Relaxed structures: amorphous SiO2/HfO2 with an oxide layer of 50% Ac and 50% Be

Each slab has the added oxide between SiO2 below and HfO2 above. Learned potentials melted, quenched and relaxed it. DFT then relaxed only its middle, for up to 12 steps.

A slab (Ac4Be4Hf24O106Si24), relaxed in r2SCAN:
162
Lattice="10.5 0 0 0 10.5 0 0 0 29" pbc="T T F"
O 8.34 2.939 5.272
O 9.342 5.638 5.511
O 2.795 9.296 5.702
O 0.24 7.899 5.835
O 4.373 0.968 5.86
O 0.444 3.66 5.87
Si 9.357 4.074 5.958
O 2.63 5.498 5.976
O 7.881 7.636 6.232
O 5.598 9.187 6.282
O 5.832 3.13 6.4
Si 9.432 7.019 6.379
Si 4.148 9.952 6.407
O 2.979 3.093 6.477
Si 1.805 4.212 6.602
O 5.072 6.774 6.569
Si 1.552 8.604 6.575
Si 4.413 2.364 6.708
Si 7.42 2.819 6.68
Si 6.339 7.835 6.846
Si 3.541 6.37 7.024
O 8.438 3.956 7.356
O 2.469 7.542 7.439
O 0.802 9.751 7.438
O 7.462 1.465 7.613
O 9.897 6.681 7.919
O 3.784 10.035 8
O 1.189 4.68 8.058
O 4.423 2.023 8.296
O 3.766 5.393 8.299
O 6.7 7.83 8.424
Si 0.62 0.262 8.678
O 9.77 1.144 8.664
O 1.883 1.278 8.678
Si 3.447 0.871 8.861
Si 0.252 5.694 8.919
Si 8.202 1.289 9.068
O 7.617 10.348 9.552
O 1.013 6.918 9.678
Si 7.209 8.722 9.754
Be 8.438 4.174 9.936
O 9.754 4.918 9.915
Si 4.018 5.123 9.907
O 0.797 9.665 9.945
O 8.048 2.592 10.009
O 3.198 8.543 10.178
O 4.077 3.569 10.251
Si 1.578 8.287 10.333
O 3.727 0.696 10.424
O 5.441 5.804 10.38
O 8.355 7.944 10.5
O 5.832 8.859 10.645
O 2.881 5.696 10.967
O 7.529 4.478 11.264
Si 4.394 8.721 11.276
Be 7.964 2.94 11.578
Be 4.627 3.283 11.588
Si 6.178 5.381 11.793
O 1.551 7.79 11.912
Si 3.757 0.875 12.029
Si 2.767 6.691 12.239
Ac 9.198 6.507 12.264
O 4.205 7.468 12.32
O 4.827 2.015 12.435
O 4.266 9.885 12.449
O 8.811 2.356 12.595
O 5.165 4.365 12.558
O 2.349 1.253 12.688
O 6.768 6.521 12.707
O 2.506 6.071 13.682
Be 4.767 3.203 13.807
Si 9.497 3.012 13.903
O 9.443 4.623 13.9
O 8.399 8.207 13.999
Si 2.095 2.03 14.134
O 0.578 2.573 14.1
O 0.243 7.177 14.172
O 3.25 3.149 14.329
Ac 6.015 8.484 14.433
Si 1.604 6.638 14.948
Si 9.711 8.269 14.898
O 5.77 3.28 14.972
O 10.413 9.708 14.98
O 6.415 0.216 15.157
O 2.288 0.893 15.292
O 8.713 2.518 15.252
O 2.232 8.031 15.557
Hf 6.839 1.919 15.9
O 1.418 5.442 15.972
Hf 1.516 9.812 16.127
O 5.112 7.351 16.304
O 9.583 7.577 16.339
Ac 4.049 4.288 16.778
Ac 9.768 4.474 16.812
O 5.452 2.202 17.443
O 7.968 2.304 17.755
O 0.154 2.404 17.786
O 2.842 9.7 17.791
O 0.242 9.828 17.764
O 2.873 2.49 17.962
O 3.19 6.247 18.016
Hf 4.27 7.967 17.959
O 8.17 9.707 18.018
O 5.359 9.776 17.971
O 8.342 6.204 18.059
Hf 9.296 8.006 18.268
Hf 4.182 0.903 18.369
Hf 9.465 0.922 18.402
O 5.813 4.511 18.759
O 0.607 4.675 18.892
O 5.736 7.65 19.277
O 0.497 7.737 19.272
Hf 6.771 2.73 19.358
Hf 1.487 2.781 19.37
Hf 6.981 5.976 19.48
Hf 1.882 6.078 19.507
Hf 1.571 9.632 19.521
Hf 6.741 9.666 19.477
O 0.386 0.879 19.817
O 5.614 1.026 19.772
O 2.943 8.036 19.938
O 2.907 0.762 19.951
O 8.126 0.91 19.955
O 2.834 4.334 20.028
O 8.046 4.261 20.001
O 8.134 7.976 19.977
O 1.695 2.635 21.61
O 6.947 2.635 21.601
O 1.697 6.134 21.612
O 6.948 6.134 21.6
O 1.695 9.636 21.611
O 6.946 9.636 21.601
O 4.221 2.63 21.806
O 9.474 2.632 21.801
O 4.222 6.129 21.804
O 9.475 6.132 21.799
O 4.221 9.63 21.806
O 9.473 9.63 21.802
Hf 3.108 0.881 22.098
Hf 8.36 0.881 22.086
Hf 3.108 4.38 22.097
Hf 8.36 4.381 22.085
Hf 3.11 7.88 22.096
Hf 8.361 7.88 22.085
Hf 0.443 2.63 23.193
Hf 5.697 2.63 23.188
Hf 0.443 6.13 23.193
Hf 5.697 6.129 23.187
Hf 0.443 9.63 23.194
Hf 5.697 9.629 23.188
O 1.738 0.884 23.57
O 4.551 0.88 23.619
O 6.99 0.883 23.558
O 9.797 0.88 23.614
O 1.737 4.381 23.569
O 4.55 4.38 23.618
O 6.99 4.382 23.556
O 9.796 4.382 23.615
O 1.738 7.883 23.567
O 4.55 7.879 23.619
O 6.989 7.882 23.555
O 9.796 7.879 23.615

A slab (Ac4Be4Hf24O106Si24), relaxed in r2SCAN:
162
Lattice="10.5 0 0 0 10.5 0 0 0 29" pbc="T T F"
O 9.453 3.037 5.447
O 6.88 1.986 5.457
O 0.9 5.006 5.551
O 8.8 5.603 5.671
O 7.811 8.13 5.692
O 8.746 0.333 5.83
O 3.539 5.602 5.848
Si 8.409 1.913 6.033
O 6.226 5.941 5.95
O 4.389 0.881 6.109
Si 9.922 4.499 6.067
O 1.839 7.519 6.061
O 4.967 3.49 6.156
Si 2.026 5.938 6.314
Si 7.684 6.596 6.293
Si 5.539 1.998 6.38
O 10.185 8.838 6.38
Si 8.664 9.329 6.44
O 2.057 10.131 6.362
Si 4.941 5.082 6.467
Si 1.22 8.806 6.804
Si 3.386 0.126 7.151
O 8.416 2.32 7.604
O 10.035 4.465 7.696
O 3.985 9.291 7.837
O 5.978 1.661 7.926
O 1.813 5.718 7.915
O 7.998 6.759 7.908
O 8.048 9.364 7.96
O 4.933 5.23 8.07
O 3.024 1.074 8.394
O 1.264 8.725 8.425
O 1.68 3.224 8.493
Si 0.859 4.606 8.61
O 5.887 7.891 8.619
Si 7.259 2.281 8.719
Si 7.469 8.053 8.76
Si 4.512 8.521 9.138
Si 2.795 2.376 9.321
O 6.812 3.712 9.326
Si 5.295 4.321 9.344
O 4.189 3.177 9.458
O 10.294 0.236 9.674
O 3.662 7.26 9.683
Si 0.579 9.374 9.733
O 7.737 1.183 9.806
O 0.42 4.9 10.116
O 8.135 8.111 10.201
O 4.442 9.615 10.337
O 5.299 5.306 10.613
Si 9.076 0.966 10.736
O 2.29 2.055 10.81
Si 4.064 6.31 10.938
O 0.768 8.606 11.073
O 2.761 5.41 11.18
O 9.414 2.352 11.367
Si 1.23 5.114 11.502
Si 7.908 8.83 11.673
O 8.872 10.155 11.701
O 6.452 9.411 11.81
Si 5.025 10.132 11.796
O 5.101 1.197 11.889
O 0.402 6.312 12.167
O 4.58 7.096 12.211
Si 2.232 2.456 12.414
O 1.194 3.833 12.483
Ac 8.292 4.284 12.63
Si 0.75 7.834 12.597
O 8.095 7.626 12.681
Be 5.037 2.413 12.796
O 3.624 3.025 13.022
O 2.269 7.911 13.065
O 4.24 9.505 13.098
O 1.487 1.354 13.257
O 6.289 3.098 13.441
Si 3.864 7.951 13.407
O 10.299 8.45 13.693
O 8.782 2.854 14.371
O 9.685 5.639 14.46
O 7.005 5.787 14.515
Be 7.295 2.506 14.571
Hf 8.447 7.128 14.598
O 4.206 7.216 14.772
Ac 0.912 10.311 15.034
Ac 0.571 3.83 15.165
Ac 5.207 4.605 15.481
O 6.549 2.251 15.851
O 2.448 5.565 15.887
Be 3.051 7.155 15.881
O 2.254 8.565 15.932
O 1.665 1.866 16.076
O 8.2 8.396 16.114
O 3.591 7.117 17.533
O 0.617 10.207 17.539
O 5.929 0.01 17.634
O 3.489 3.627 17.593
Hf 7.106 1.887 17.703
O 0.866 3.869 17.693
O 3.135 0.177 17.82
O 6.273 4.069 17.774
O 0.91 7.058 17.811
Hf 7.31 8.955 17.821
Hf 2.281 5.439 17.928
O 6.51 6.957 17.91
O 8.404 0.291 18.019
Hf 2.191 1.991 17.966
Hf 2.199 8.816 17.953
O 8.796 2.81 18.108
Be 7.104 5.47 18.508
O 8.782 5.482 18.86
O 8.879 8.609 19.078
Hf 10.033 10.426 19.135
Hf 4.665 0.115 19.221
Hf 4.825 3.697 19.236
Hf 10.028 3.773 19.192
Hf 4.914 7.135 19.214
Hf 10.08 7.026 19.273
O 3.674 5.422 19.431
O 3.653 8.806 19.43
O 0.657 1.825 19.498
O 3.652 1.958 19.494
O 6.178 1.926 19.573
O 0.874 5.377 19.737
O 0.867 8.863 19.711
O 6.152 8.9 19.683
O 6.182 5.394 19.811
O 10.218 0.125 21.348
O 10.217 3.62 21.344
O 10.215 7.123 21.344
O 4.969 0.127 21.352
O 4.967 3.625 21.352
O 4.967 7.125 21.351
O 2.248 0.124 21.543
O 7.498 0.129 21.546
O 2.248 3.626 21.539
O 7.496 3.627 21.546
O 2.247 7.125 21.544
O 7.497 7.128 21.551
Hf 1.133 1.874 21.825
Hf 6.382 1.878 21.835
Hf 1.135 5.373 21.826
Hf 6.385 5.377 21.836
Hf 1.135 8.874 21.827
Hf 6.385 8.879 21.834
Hf 3.72 0.124 22.935
Hf 8.972 0.127 22.934
Hf 3.718 3.624 22.935
Hf 8.973 3.625 22.933
Hf 3.721 7.124 22.936
Hf 8.975 7.125 22.935
O 5.018 1.875 23.311
O 10.27 1.875 23.304
O 5.019 5.376 23.31
O 10.271 5.373 23.301
O 5.019 8.874 23.307
O 10.271 8.87 23.303
O 2.575 1.877 23.351
O 7.827 1.878 23.36
O 2.576 5.374 23.356
O 7.829 5.376 23.362
O 2.576 8.876 23.357
O 7.829 8.881 23.361

A slab (Ac4Be4Hf24O106Si24), relaxed in r2SCAN:
162
Lattice="10.5 0 0 0 10.5 0 0 0 29" pbc="T T F"
O 8.882 0.385 5.157
O 0.942 1.291 5.251
O 3.593 0.827 5.385
O 0.524 9.231 5.38
O 6.196 0.616 5.47
O 0.556 6.672 5.612
Si 10.387 0.167 5.737
O 2.601 3.229 5.893
Si 7.65 1.052 6.003
Si 2.325 1.642 5.994
O 7.774 2.646 5.95
O 9.667 4.363 6.109
O 2.803 8.039 6.116
Si 1.197 8.036 6.233
O 5.389 7.23 6.299
Si 4.857 0.524 6.368
O 7.023 5.058 6.373
Si 8.195 3.984 6.729
O 4.294 5.002 6.704
Si 0.125 5.529 6.678
Si 5.708 5.776 6.961
Si 4.173 8.086 6.977
Si 2.924 4.26 7.108
O 4.696 9.592 7.069
O 10.269 0.291 7.348
O 1.544 5.079 7.338
O 7.701 0.554 7.555
O 2.305 1.253 7.597
O 4.858 1.587 7.626
O 9.619 6.216 7.772
O 0.794 8.129 7.83
O 8.339 3.732 8.326
O 8.791 8.791 8.252
Si 8.999 10.402 8.258
Si 3.509 1.893 8.503
O 3.242 3.494 8.513
O 5.988 5.991 8.549
O 3.883 7.493 8.471
Si 9.894 7.629 8.508
Si 5.022 6.919 9.517
O 9.362 0.412 9.718
Si 7.842 3.679 9.878
O 3.978 1.562 10.011
O 6.296 3.178 9.996
O 9.763 7.323 10.085
O 5.818 8.116 10.182
O 8.123 5.154 10.52
O 4.293 5.993 10.647
O 8.751 2.67 10.781
Si 5.141 2.387 10.883
Si 9.466 1.255 11.088
Si 8.97 6.377 11.141
O 0.498 1.567 11.611
O 4.314 3.547 11.672
Si 3.752 5.051 11.839
O 5.783 1.323 11.873
O 2.109 5.028 11.884
Ac 6.394 9.485 11.912
O 8.737 0.254 12.136
O 10.182 5.88 12.098
O 8.016 7.231 12.147
O 1.78 7.643 12.324
O 2.15 10.178 12.385
Si 1.183 6.144 12.615
Si 1.343 0.988 12.883
Si 2.659 8.793 13.049
O 4.272 8.665 13.084
O 4.11 5.554 13.337
Be 9.194 10.298 13.537
Be 8.553 7.226 13.587
O 2.41 1.939 13.697
O 0.128 0.536 13.926
Be 3.978 1.824 14.102
O 8.989 8.68 14.137
O 1.115 6.049 14.226
O 6.484 8.462 14.446
O 4.848 0.567 14.489
O 8.504 5.927 14.509
O 8.067 0.303 14.668
O 10.02 3.507 14.712
O 2.472 8.866 14.694
O 4.741 3.004 14.815
Ac 5.877 5.618 14.796
O 7.408 3.582 14.947
Si 8.806 4.451 15.222
Hf 4.538 9.132 15.201
Ac 2.144 4.13 15.266
Si 7.665 9.256 15.31
Hf 6.387 1.783 15.357
Hf 9.995 1.528 15.679
Ac 0.434 7.951 15.791
O 4.831 7.409 16.347
O 6.386 10.1 16.268
O 0.053 10.351 16.534
O 8.334 8.411 16.569
O 0.811 2.559 16.743
O 8.321 1.761 16.76
O 8.943 4.787 16.821
O 1.849 6.295 16.983
O 3.736 9.89 17.079
O 5.672 1.906 17.21
O 5.63 5.011 17.234
O 3.033 3.367 17.496
Hf 5.466 10.476 18.043
Be 0.077 10.133 18.086
Hf 4.836 3.478 18.199
Hf 5.154 6.774 18.234
O 1.018 8.739 18.306
O 6.242 8.591 18.535
O 9.854 6.83 18.638
Hf 8.328 8.197 18.599
Hf 1.407 2.824 18.653
O 9.139 10.066 18.728
O 1.034 0.791 18.806
Hf 8.469 1.555 18.755
Hf 9.111 4.843 18.819
Hf 1.569 6.656 18.825
Hf 2.549 9.972 18.762
O 3.769 1.228 18.987
O 9.878 2.922 18.989
O 3.781 5.27 19.006
O 0.802 4.806 19.12
O 7.243 6.381 19.131
O 3.443 8.052 19.058
O 7.339 3.319 19.221
O 6.809 0.577 19.374
O 4.997 3.183 20.314
O 5.052 6.668 20.505
O 4.947 10.065 20.461
O 8.335 8.41 20.792
O 8.465 1.43 20.921
O 2.561 3.085 20.889
O 8.511 4.943 20.869
O 2.568 10.074 20.921
Hf 4.076 1.397 21.023
Hf 4.016 4.926 21.012
O 2.512 6.608 20.979
Hf 4.067 8.35 21.08
Hf 6.939 3.146 21.253
Hf 6.938 6.65 21.252
Hf 6.939 10.147 21.256
O 6.048 1.397 21.878
O 0.024 3.138 21.909
O 6.05 4.898 21.87
O 0.023 6.643 21.912
O 6.048 8.397 21.879
O 0.022 10.141 21.92
Hf 9.46 1.395 22.625
Hf 9.462 4.896 22.612
Hf 9.461 8.396 22.621
O 3.101 1.393 22.798
Hf 1.774 3.143 22.845
O 3.103 4.897 22.797
Hf 1.775 6.644 22.847
O 3.105 8.396 22.809
Hf 1.776 10.141 22.851
O 8.246 3.145 22.972
O 8.244 6.64 22.968
O 8.244 10.142 22.978
O 0.735 1.396 23.694
O 0.736 4.891 23.685
O 0.734 8.39 23.692

A slab (Ac4Be4Hf24O106Si24), relaxed in r2SCAN:
162
Lattice="10.5 0 0 0 10.5 0 0 0 29" pbc="T T F"
O 8.595 2.858 5.375
O 10.207 0.818 5.64
O 0.786 3.398 5.551
O 5.875 2.416 5.697
O 2.65 5.409 5.714
O 3.262 2.797 5.85
O 3.583 8.041 5.923
O 1.741 9.798 5.916
Si 10.053 2.413 5.978
O 4.184 0.282 6.136
Si 7.246 3.088 6.277
Si 2.167 3.931 6.255
O 9.866 8.601 6.334
Si 4.482 1.883 6.381
Si 0.245 10.005 6.45
O 5.073 6.066 6.488
Si 3.532 6.531 6.527
O 7.477 7.368 6.525
Si 3.209 9.513 6.511
O 7.181 4.684 6.559
Si 6.567 6.095 7.062
Si 8.673 8.107 7.358
O 10.048 2.59 7.588
O 7.49 2.323 7.686
O 2.063 4.099 7.889
O 4.572 2.184 7.97
O 2.935 6.519 8.048
O 0.291 10.341 8.04
O 3.147 9.309 8.113
O 8.343 9.506 8.152
Si 8.811 2.454 8.608
O 8.938 7.068 8.627
O 6.499 6.269 8.683
Si 2.335 5.307 8.96
Si 9.527 10.202 9.05
O 8.591 3.793 9.431
O 9.007 1.158 9.546
Si 4.687 1.694 9.484
O 0.948 5.769 9.546
Si 7.656 6.895 9.641
Si 3.323 9.398 9.713
O 3.719 0.531 9.922
O 3.389 5.021 10.201
O 7.111 8.236 10.333
O 4.568 8.573 10.295
O 9.886 9.3 10.302
O 5.678 2.331 10.471
O 1.975 9.016 10.486
O 7.988 5.888 10.845
Si 8.498 4.373 10.91
Be 0.554 5.838 10.963
Si 5.846 8.479 11.336
Si 0.552 8.749 11.282
O 10.03 4.448 11.431
O 0.192 7.187 11.678
Be 6.511 2.504 11.795
Si 3.222 5.466 11.805
O 7.653 3.517 11.931
O 5.926 9.967 11.976
O 1.656 4.981 12.064
O 3.219 6.964 12.272
O 5.873 7.411 12.529
O 0.583 9.6 12.628
O 4.055 4.397 12.69
Si 0.425 4.283 12.822
O 6.534 1.713 13.083
O 0.57 2.789 13.315
Be 10.126 6.892 13.291
Si 6.212 0.166 13.429
O 8.659 7.513 13.475
O 10.181 5.266 13.836
Ac 2.714 8.809 13.93
Hf 6.972 6.626 14.074
O 2.384 0.978 14.196
Si 4.555 4.221 14.237
O 6.11 4.708 14.166
O 7.507 10.037 14.173
O 4.855 0.082 14.34
O 0.477 7.705 14.327
Hf 9.542 9.344 14.291
Be 3.867 1.339 14.517
O 10.148 0.814 14.594
Si 0.995 1.73 14.581
Ac 8.207 3.103 14.629
O 4.381 2.736 14.752
O 3.702 5.249 15.254
O 6.219 7.485 15.599
O 8.015 5.532 15.662
O 1.085 2.664 15.878
O 1.915 9.187 16.033
O 9.188 8.922 16.095
O 7.329 2.056 16.429
Ac 10.398 6.46 16.384
Ac 6.894 9.758 16.823
Si 3.694 5.324 16.893
Hf 6.83 6.198 17.282
O 5.12 4.624 17.459
O 3.505 6.787 17.515
O 2.545 1.018 17.733
O 10.28 4.183 17.731
O 2.632 4.363 17.694
Hf 1.351 9.779 17.742
O 10.482 0.909 17.838
O 5.344 1.024 17.947
O 8.481 6.993 17.945
Hf 1.234 2.627 17.959
Hf 6.462 2.749 18.056
O 5.944 7.825 18.132
O 0.49 7.954 18.152
O 7.425 4.61 18.458
O 8.235 9.671 18.89
O 2.907 9.37 18.966
O 7.954 2.281 19.237
Hf 3.886 0.757 19.283
Hf 4.328 7.903 19.255
Hf 9.28 0.773 19.445
Hf 9.208 4.265 19.375
Hf 9.464 7.989 19.392
Hf 3.857 4.201 19.504
O 2.639 2.627 19.598
O 5.211 2.795 19.813
O 10.459 2.64 19.856
O 4.797 6.022 19.933
O 10.084 6.044 19.938
O 0.073 9.703 19.965
O 5.147 9.661 19.956
O 9.198 0.867 21.546
O 3.943 4.364 21.55
O 9.192 4.366 21.547
O 9.195 7.858 21.55
O 3.947 0.861 21.552
O 3.946 7.865 21.553
O 1.223 0.86 21.748
O 6.475 0.861 21.739
O 6.471 4.361 21.74
O 6.472 7.862 21.741
O 1.221 4.361 21.753
O 1.223 7.855 21.751
Hf 0.108 2.61 22.034
Hf 5.357 2.61 22.031
Hf 0.106 6.108 22.04
Hf 5.356 6.111 22.03
Hf 0.11 9.608 22.033
Hf 5.356 9.611 22.034
Hf 2.694 0.858 23.138
Hf 7.944 0.861 23.13
Hf 2.695 4.359 23.139
Hf 7.941 4.36 23.131
Hf 2.694 7.857 23.14
Hf 7.942 7.86 23.132
O 3.987 2.61 23.504
O 9.235 2.613 23.503
O 3.99 6.111 23.506
O 9.236 6.11 23.511
O 3.988 9.613 23.509
O 9.236 9.614 23.5
O 1.546 2.609 23.564
O 6.794 2.611 23.557
O 1.547 6.108 23.57
O 6.795 6.111 23.555
O 1.545 9.607 23.563
O 6.795 9.611 23.558

A slab (Ac4Be4Hf24O106Si24), relaxed in r2SCAN:
162
Lattice="10.5 0 0 0 10.5 0 0 0 29" pbc="T T F"
O 2.804 2.815 5.506
O 8.186 3.61 5.488
O 4.209 0.537 5.717
O 5.684 2.677 5.654
O 9.304 6.249 5.744
O 0.268 4.088 5.827
O 7.726 0.898 5.872
O 0.856 7.983 5.929
Si 4.201 2.12 6.079
O 6.186 9.282 6.15
Si 7.235 2.443 6.162
Si 9.264 4.665 6.161
O 3.549 8.567 6.237
O 8.827 8.846 6.17
Si 1.425 3.113 6.398
Si 9.853 7.605 6.48
Si 4.667 9.713 6.538
Si 7.643 9.903 6.563
O 0.707 1.694 6.792
Si 2.077 8.446 6.912
O 1.689 9.894 7.517
O 4.124 2.274 7.685
O 8.797 4.752 7.715
O 7.365 2.613 7.784
O 1.978 3.761 7.783
Si 0.971 0.713 8.075
O 2.145 7.383 8.145
O 10.065 7.369 8.107
O 4.688 10.034 8.127
O 7.71 10.076 8.174
Si 2.926 2.761 8.652
Si 7.881 3.848 8.702
O 10.11 0.345 8.837
O 1.993 1.491 9.082
Si 0.854 7.152 9.11
O 6.689 4.723 9.311
Si 8.676 10.337 9.467
O 0.653 5.606 9.666
Si 4.468 9.811 9.687
O 9.105 3.647 9.851
O 3.268 3.631 9.953
O 2.925 9.725 10.14
O 5.166 8.43 10.175
O 5.021 0.679 10.322
O 0.879 8.177 10.344
O 8.87 9.002 10.377
O 8.025 0.904 10.549
Si 10.379 4.447 10.525
Si 6.081 4.652 10.812
O 5.514 3.168 10.93
O 0.974 3.353 11.118
O 5.09 5.886 11.052
Si 2.129 8.804 11.192
Si 2.585 3.363 11.4
Si 4.69 7.438 11.396
Si 4.982 1.769 11.489
O 3.037 7.448 11.476
O 7.275 4.653 11.894
O 9.846 5.247 11.855
O 3.417 2.044 11.977
O 7.906 7.142 11.975
Si 8.75 8.548 11.951
Si 7.676 0.854 12.171
Si 8.396 5.66 12.429
O 6.11 1.243 12.54
O 2.845 4.527 12.504
O 1.803 9.488 12.592
O 7.933 9.8 12.651
O 5.219 7.974 12.776
O 10.019 8.302 12.879
O 8.621 1.757 13.102
O 5.22 3.842 13.806
Si 3.743 4.532 13.876
O 8.344 5.487 14.034
Ac 0.023 0.227 14.104
Ac 1.541 7.276 14.061
O 3.655 5.991 14.493
Ac 6.082 7.029 14.705
Be 4.67 2.76 14.828
O 3.18 3.321 14.858
Ac 7.674 3.114 15.129
Be 9.16 6.41 15.054
O 8.437 7.7 15.307
O 0.03 5.795 15.43
O 0.809 8.974 15.568
O 1.359 1.614 15.663
O 5.504 1.932 15.74
Be 2.096 2.909 15.832
O 9.249 1.484 15.976
O 6.394 5.077 16.15
Be 7.954 8.778 16.24
O 6.39 8.871 16.27
O 1.513 3.647 17.073
O 1.747 6.967 17.238
O 8.876 9.536 17.233
Hf 0.16 1.93 17.288
O 9.416 3.777 17.434
Hf 0.397 5.388 17.436
Hf 0.367 8.643 17.47
O 4.085 3.531 17.574
O 3.896 10.487 17.617
Hf 5.147 1.715 17.726
O 4.623 6.999 17.655
O 9.602 6.955 17.668
O 0.748 0.084 17.933
Hf 5.481 5.04 17.859
Hf 5.389 8.988 17.991
O 6.605 3.097 18.151
O 6.462 0.327 18.367
O 7.07 5.446 19
Hf 2.943 6.998 18.993
Hf 8.285 10.278 19.006
Hf 2.512 0.099 19.132
O 1.558 1.977 19.14
Hf 2.749 3.574 19.117
Hf 8.282 3.642 19.091
O 1.68 5.296 19.125
O 7.003 8.474 19.076
O 1.744 8.674 19.087
Hf 8.359 6.988 19.211
O 9.109 1.699 19.281
O 4.109 1.771 19.563
O 4.199 5.225 19.594
O 9.521 5.228 19.627
O 4.174 8.724 19.626
O 9.53 8.739 19.632
O 3.012 3.483 21.229
O 8.262 3.491 21.232
O 3.017 6.989 21.228
O 8.265 6.987 21.234
O 3.015 10.494 21.233
O 8.266 10.488 21.233
O 0.29 3.488 21.429
O 5.54 3.486 21.426
O 0.293 6.987 21.422
O 5.543 6.989 21.43
O 0.292 10.487 21.43
O 5.545 10.488 21.424
Hf 4.426 1.736 21.716
Hf 9.678 1.737 21.717
Hf 4.429 5.237 21.712
Hf 9.676 5.238 21.717
Hf 4.431 8.739 21.714
Hf 9.679 8.736 21.717
Hf 1.764 3.486 22.816
Hf 7.011 3.486 22.817
Hf 1.765 6.986 22.812
Hf 7.015 6.987 22.82
Hf 1.764 10.487 22.818
Hf 7.014 10.487 22.816
O 0.616 1.738 23.244
O 3.057 1.739 23.192
O 5.864 1.737 23.243
O 8.306 1.74 23.188
O 0.618 5.24 23.242
O 3.059 5.236 23.182
O 5.866 5.237 23.241
O 8.308 5.239 23.192
O 0.618 8.735 23.243
O 3.059 8.739 23.184
O 5.867 8.741 23.244
O 8.309 8.737 23.19

A slab (Ac4Be4Hf24O106Si24), relaxed in r2SCAN:
162
Lattice="10.5 0 0 0 10.5 0 0 0 29" pbc="T T F"
O 7.322 1.73 5.407
O 6.641 9.567 5.487
O 9.236 10.458 5.516
O 0.609 8.67 5.632
O 7.77 4.581 5.725
O 7.495 7.1 5.673
O 1.306 0.767 5.876
O 10.034 6.24 5.939
Si 7.697 0.242 5.96
O 2.22 6.694 6.133
O 4.83 7.526 6.075
Si 6.352 8.117 6.219
Si 0.179 10.134 6.171
O 3.028 2.708 6.346
Si 7.357 3.101 6.314
Si 8.454 5.959 6.315
O 4.219 4.967 6.435
Si 0.727 7.261 6.433
Si 3.73 6.478 6.699
O 5.844 3.1 6.931
Si 1.938 1.7 7.048
Si 4.263 3.494 7.102
O 8.655 2.882 7.242
O 7.672 0.173 7.594
O 0.671 2.4 7.849
O 6.643 8.289 7.802
O 0.143 10.117 7.801
O 8.443 6.073 7.949
O 0.541 7.594 8.033
O 2.887 0.908 8.134
O 3.634 6.554 8.297
Si 9.725 2.888 8.43
Si 7.491 9.409 8.603
O 3.903 3.24 8.694
Si 0.024 8.908 8.882
O 10.012 4.357 9.065
O 8.907 8.809 9.079
Si 8.674 5.279 9.317
Si 3.472 1.8 9.369
O 7.318 4.386 9.627
O 9.341 1.943 9.679
Si 4.284 7.068 9.696
O 5.761 6.421 9.858
O 4.319 8.712 9.91
O 6.73 9.908 9.901
O 4.6 0.882 10.088
O 2.311 2.051 10.425
O 0.585 9.031 10.418
O 8.843 6.318 10.545
Si 5.248 9.964 10.456
Si 6.108 4.972 10.571
O 3.385 6.543 10.94
O 4.767 4.24 10.959
Be 3.436 4.974 11.218
Si 9.42 1.905 11.308
O 9.405 0.294 11.626
Si 1.883 2.802 11.795
O 2.204 4.35 11.775
Si 10.47 9.636 11.861
O 0.312 2.467 11.963
O 6.886 5.286 12.009
Si 8.049 6.452 11.964
O 7.184 7.818 12.015
O 8.243 2.631 12.051
O 5.381 9.739 12.064
Ac 2.972 8.336 12.717
O 1.26 10.059 12.723
O 9.697 8.55 12.84
O 2.668 2.052 13.014
Si 6.331 8.749 13.024
O 9.062 6.114 13.149
Be 10.23 7.073 13.233
O 5.418 2.441 13.581
O 1.16 6.954 13.718
O 5.147 8.001 13.85
Si 3.993 1.919 13.982
Ac 7.409 3.604 13.97
O 7.341 9.42 14.083
Be 8.837 9.069 14.206
O 3.853 0.367 14.453
Ac 1.266 0.522 15.1
O 3.439 2.887 15.226
O 2.387 8.78 15.323
O 7.576 5.379 15.55
O 9.675 9.155 15.491
Hf 1.456 6.976 15.704
O 10.281 2.523 15.939
O 0.144 5.367 16.02
Ac 4.76 9.139 16.013
O 3.222 6.32 16.241
Be 0.501 3.857 16.494
Si 3.445 2.794 16.825
Hf 8.743 5.349 17.009
O 3.325 1.207 17.142
O 7.728 3.354 17.273
O 2.076 3.614 17.263
O 0.28 0.314 17.493
O 8.278 0.271 17.533
O 4.691 3.681 17.516
O 8.358 7.302 17.48
O 0.652 7.745 17.453
Hf 9.404 9.048 17.533
O 5.636 0.229 17.706
Hf 9.282 2.056 17.737
O 5.482 7.262 17.696
Hf 4.238 5.679 17.832
O 10.218 3.945 17.981
O 2.668 9.513 18.942
Hf 4.085 0.518 19.002
Hf 6.64 3.594 19.05
O 7.783 5.333 18.951
O 2.653 5.772 18.998
Hf 6.905 7.162 19.106
Hf 6.991 0.181 19.203
Hf 1.286 3.833 19.215
Hf 1.172 0.345 19.256
Hf 1.359 7.334 19.274
O 7.944 8.928 19.273
O 7.899 2.061 19.418
O 2.538 1.91 19.455
O 0.025 2.097 19.606
O 5.372 5.481 19.61
O 0.096 9.062 19.65
O 5.342 2.001 19.708
O 0.261 5.713 19.723
O 5.307 9.405 19.766
O 1.304 0.355 21.34
O 6.553 0.356 21.329
O 1.303 3.854 21.337
O 6.551 3.858 21.33
O 1.304 7.359 21.335
O 6.552 7.355 21.328
O 4.025 0.359 21.522
O 9.278 0.356 21.53
O 4.022 3.856 21.521
O 9.277 3.858 21.529
O 4.026 7.357 21.529
O 9.275 7.36 21.524
Hf 5.142 2.108 21.809
Hf 10.393 2.107 21.821
Hf 5.139 5.606 21.811
Hf 10.389 5.61 21.815
Hf 5.142 9.108 21.809
Hf 10.394 9.107 21.82
Hf 2.56 0.356 22.921
Hf 7.806 0.355 22.916
Hf 2.555 3.855 22.919
Hf 7.803 3.856 22.916
Hf 2.555 7.356 22.92
Hf 7.803 7.356 22.914
O 1.261 2.108 23.297
O 3.705 2.107 23.338
O 6.51 2.109 23.283
O 8.95 2.107 23.342
O 1.258 5.611 23.288
O 3.7 5.603 23.34
O 6.505 5.607 23.286
O 8.948 5.609 23.339
O 1.264 9.106 23.295
O 3.706 9.11 23.339
O 6.51 9.108 23.284
O 8.952 9.104 23.343
